Relaxed structures: Pna21 CdP2(010) on Pnma Sr3SiO(010)

2 cells of CdP2(010) on 2 of Sr3SiO(010), with [100] along [10-1]; the film is strained by +1.4% and −2.7% in the plane and +0.7% along its normal. The learned potential PET-MAD placed the film on the substrate, for up to three pairs of terminations. DFT then relaxed up to 6 Å on each side of the interface, with the rest of the substrate held and the rest of the film rigid, and the same atoms of each slab alone.

The interface (28 Cd, 20 O, 56 P, 20 Si and 60 Sr atoms), relaxed in r2SCAN+rVV10:
184
Lattice="7.1072 7.1204 0 -7.1072 7.1204 0 0 0 60.48" pbc="T T F"
O -3.48 3.911 7.825
O 3.628 3.911 7.825
Sr -1.616 5.002 8.025
Sr -1.616 12.123 8.025
Sr -5.08 5.37 8.077
Sr 2.027 5.37 8.077
Sr -3.637 9.924 9.866
Sr 3.47 9.924 9.866
Sr -0.094 0.596 10.137
Sr -0.094 7.717 10.137
Si 0.224 3.663 10.201
Si -3.275 6.901 10.169
Si 3.832 6.901 10.169
Si 0.224 10.783 10.201
Sr -1.59 5.107 12.294
Sr -5.116 5.496 12.281
Sr 1.991 5.497 12.281
Sr -1.59 12.227 12.294
O 0.019 0.048 12.609
O 0.019 7.168 12.609
O -3.54 10.628 12.676
O 3.568 10.628 12.676
Sr 1.601 1.992 12.958
Sr -1.988 8.699 12.953
Sr 5.12 8.699 12.953
Sr 1.601 9.113 12.958
Si -0.117 3.535 15.153
Sr -3.509 3.958 15.153
Sr 3.598 3.958 15.153
Sr 0.044 6.723 15.153
Si -3.671 7.145 15.153
Si 3.437 7.145 15.153
Si -0.117 10.656 15.153
Sr 0.044 13.843 15.153
Sr 1.6 1.958 17.377
Sr -1.954 8.722 17.377
Sr 5.154 8.722 17.377
Sr 1.6 9.079 17.377
O 0 0 17.667
O -3.554 3.56 17.667
O 3.554 3.56 17.667
O 0 7.12 17.667
Sr -1.6 5.162 17.957
Sr -5.154 5.519 17.957
Sr 1.954 5.519 17.957
Sr -1.6 12.282 17.957
Sr -0.044 0.398 20.181
Si 0.117 3.585 20.181
Si -3.437 7.096 20.181
Si 3.671 7.096 20.181
Sr -0.044 7.518 20.181
Sr -3.598 10.283 20.181
Sr 3.509 10.283 20.181
Si 0.117 10.705 20.181
Sr -1.6 5.162 22.405
Sr -5.154 5.519 22.405
Sr 1.954 5.519 22.405
Sr -1.6 12.282 22.405
O 0 0 22.695
O -3.554 3.56 22.695
O 3.554 3.56 22.695
O 0 7.12 22.695
Sr 1.6 1.958 22.985
Sr -1.954 8.722 22.985
Sr 5.154 8.722 22.985
Sr 1.6 9.079 22.985
Si -0.117 3.535 25.209
Sr -3.509 3.958 25.209
Sr 3.598 3.958 25.209
Sr 0.044 6.723 25.209
Si -3.671 7.145 25.209
Si 3.437 7.145 25.209
Si -0.117 10.656 25.209
Sr 0.044 13.843 25.209
Sr 1.777 1.825 27.508
Sr 5.312 8.844 27.454
Sr -1.761 8.88 27.518
O -0.033 7.091 27.646
O -3.526 3.559 27.702
O 3.597 3.622 27.685
Sr -1.761 5.357 27.758
Sr 1.719 8.91 27.757
O 0.001 14.216 27.751
Sr -5.303 5.325 28.018
Sr 1.831 5.467 27.992
Sr -1.708 12.451 28.012
Si 0.111 3.613 29.785
Si -3.668 7.196 29.913
Si 0.043 10.566 30.083
Si 3.589 7.087 30.231
Sr -3.437 10.513 30.241
Sr -3.063 3.314 30.275
Sr 0.151 0.391 30.417
Sr -0.743 6.871 30.753
Cd 1.543 8.808 31.625
Cd -3.676 8.294 32.385
O 3.21 10.042 32.391
Sr 1.93 5.176 32.61
O -3.314 10.654 32.649
Sr -4.277 5.124 32.882
Sr -1.048 11.019 33.09
P 0.908 0.989 33.321
Sr 4.39 8.329 33.381
P -1.308 5.355 33.468
P 1.187 2.898 34.31
P -2.328 7.19 34.355
Cd 0.441 7.968 34.402
P -1.907 3.665 34.693
P -6.088 6.506 34.771
Cd 3.363 3.638 35.255
P 3.407 6.368 35.723
P -3.998 6.638 35.658
P 0.016 10.219 35.831
P -0.235 2.989 35.899
Cd -3.568 4.263 36.573
P 1.377 6.707 36.614
Cd -0.197 0.549 36.73
P -1.925 10.081 36.841
P 4.806 6.475 37.383
P 1.459 10.175 37.422
Cd 0.444 4.632 37.732
Cd -3.209 8.053 37.704
P 1.54 8.128 38.26
P -2.017 11.643 38.35
P -1.993 4.602 38.609
P -5.607 8.16 38.609
Cd 3.936 8.071 39.302
Cd 0.382 11.631 39.302
P 1.362 3.015 39.522
P -2.192 6.575 39.522
P -2.114 3.091 40.162
P -5.667 6.651 40.162
Cd 3.508 4.085 40.369
Cd -0.046 7.646 40.369
P -0.117 2.93 41.082
P -3.67 6.49 41.082
P 3.433 6.491 41.317
P -0.121 10.051 41.317
Cd -0.047 0.519 42.029
Cd -3.6 4.08 42.029
P 1.436 6.651 42.237
P -2.117 10.212 42.237
P 4.914 6.573 42.877
P 1.361 10.134 42.877
Cd 0.382 4.505 43.093
Cd -3.171 8.065 43.093
P 1.539 8.135 43.795
P -2.015 11.695 43.795
P -2.014 4.578 44.047
P -5.567 8.138 44.047
Cd 3.936 8.071 44.744
Cd 0.382 11.631 44.744
P 1.362 3.015 44.964
P -2.192 6.575 44.964
P -2.114 3.091 45.604
P -5.667 6.651 45.604
Cd 3.508 4.085 45.811
Cd -0.046 7.646 45.811
P -0.117 2.93 46.525
P -3.67 6.49 46.525
P 3.373 6.48 46.718
P -0.18 10.04 46.718
Cd -0.035 0.548 47.454
Cd -3.589 4.108 47.454
P 1.411 6.664 47.714
P -2.143 10.224 47.714
P 4.934 6.517 48.217
P 1.381 10.077 48.217
Cd 0.445 4.472 48.604
Cd -3.108 8.032 48.604
P 1.345 8.145 49.314
P -2.209 11.706 49.314
P -2.026 4.673 49.442
P -5.579 8.233 49.442
Cd 3.856 8.245 49.721
Cd 0.302 11.805 49.721
P 1.525 3.067 50.497
P -2.028 6.628 50.497
P -2.043 3.027 50.881
P -5.597 6.588 50.881
P -0.086 3.252 51.953
P -3.639 6.812 51.953
Cd 0.121 0.836 52.436
Cd -3.432 4.396 52.436

The strained slab of Pna21 CdP2(010) alone (28 Cd and 56 P atoms), relaxed in r2SCAN+rVV10:
84
Lattice="7.1072 7.1204 0 -7.1072 7.1204 0 0 0 33.6" pbc="T T F"
Cd 0.121 4.257 6.991
Cd -3.432 7.818 6.991
P -2.29 4.509 7.373
P -5.843 8.069 7.372
P 1.528 2.875 8.474
P -2.026 6.435 8.475
P -2.093 2.877 8.828
P -5.647 6.437 8.828
Cd 3.416 4.122 9.662
Cd -0.138 7.681 9.662
P -0.117 2.904 9.911
P -3.671 6.465 9.911
P 3.511 6.626 10.022
P -0.043 10.186 10.025
Cd 0.065 0.416 10.728
Cd -3.487 3.976 10.728
P 1.589 6.583 11.143
P -1.966 10.144 11.142
P 4.989 6.571 11.632
P 1.437 10.132 11.633
Cd 0.415 4.456 11.936
Cd -3.139 8.016 11.936
P 1.625 8.162 12.626
P -1.929 11.722 12.626
P -1.979 4.544 12.828
P -5.534 8.104 12.828
Cd 4.027 8.03 13.541
Cd 0.473 11.59 13.541
P 1.453 2.974 13.761
P -2.101 6.534 13.761
P -2.023 3.05 14.402
P -5.576 6.61 14.402
Cd 3.599 4.044 14.608
Cd 0.045 7.604 14.608
P -0.026 2.889 15.322
P -3.579 6.449 15.322
P 3.524 6.45 15.556
P -0.03 10.01 15.556
Cd 0.044 0.478 16.268
Cd -3.509 4.039 16.268
P 1.527 6.61 16.476
P -2.026 10.17 16.476
P 5.005 6.532 17.117
P 1.452 10.093 17.117
Cd 0.473 4.464 17.332
Cd -3.08 8.024 17.332
P 1.63 8.094 18.035
P -1.924 11.654 18.035
P -1.923 4.537 18.286
P -5.476 8.097 18.286
Cd 4.027 8.03 18.983
Cd 0.473 11.59 18.983
P 1.453 2.974 19.203
P -2.101 6.534 19.203
P -2.023 3.05 19.844
P -5.576 6.61 19.844
Cd 3.599 4.044 20.05
Cd 0.045 7.604 20.05
P -0.026 2.889 20.764
P -3.579 6.449 20.764
P 3.464 6.439 20.957
P -0.089 9.999 20.957
Cd 0.056 0.507 21.694
Cd -3.498 4.067 21.694
P 1.502 6.623 21.954
P -2.052 10.183 21.954
P 5.025 6.476 22.457
P 1.472 10.036 22.457
Cd 0.536 4.431 22.844
Cd -3.017 7.991 22.844
P 1.436 8.104 23.553
P -2.118 11.664 23.553
P -1.935 4.632 23.681
P -5.488 8.192 23.681
Cd 3.947 8.204 23.96
Cd 0.393 11.764 23.96
P 1.616 3.026 24.736
P -1.937 6.586 24.736
P -1.952 2.986 25.121
P -5.506 6.547 25.121
P 0.005 3.211 26.192
P -3.548 6.771 26.192
Cd 0.212 0.795 26.676
Cd -3.341 4.355 26.676
